Relaxed structures from a DFT study of these cases:
- cleavage on the (111) plane of Al (Fm-3m)
- the (111) surface of Al (Fm-3m); cut between atomic planes 2.30 Å apart

They can include metastable forms, forms that only their symmetry keeps from distorting, and reference structures, such as a clean host or a free molecule. Many lattices were held, and may come from another functional. Learned potentials proposed many of the starting structures, and made any amorphous part.

A slab (7 Al atoms), relaxed in r2SCAN with the first atom held:
7
Lattice="2.82 0 0 1.41 2.4422 0 0 0 26.3" pbc="T T F"
Al 1.41 0.814 13.157
Al 1.41 0.814 6.223
Al 2.82 1.628 8.545
Al 2.82 0 10.843
Al 2.82 1.628 15.472
Al 2.82 0 17.77
Al 1.41 0.814 20.092
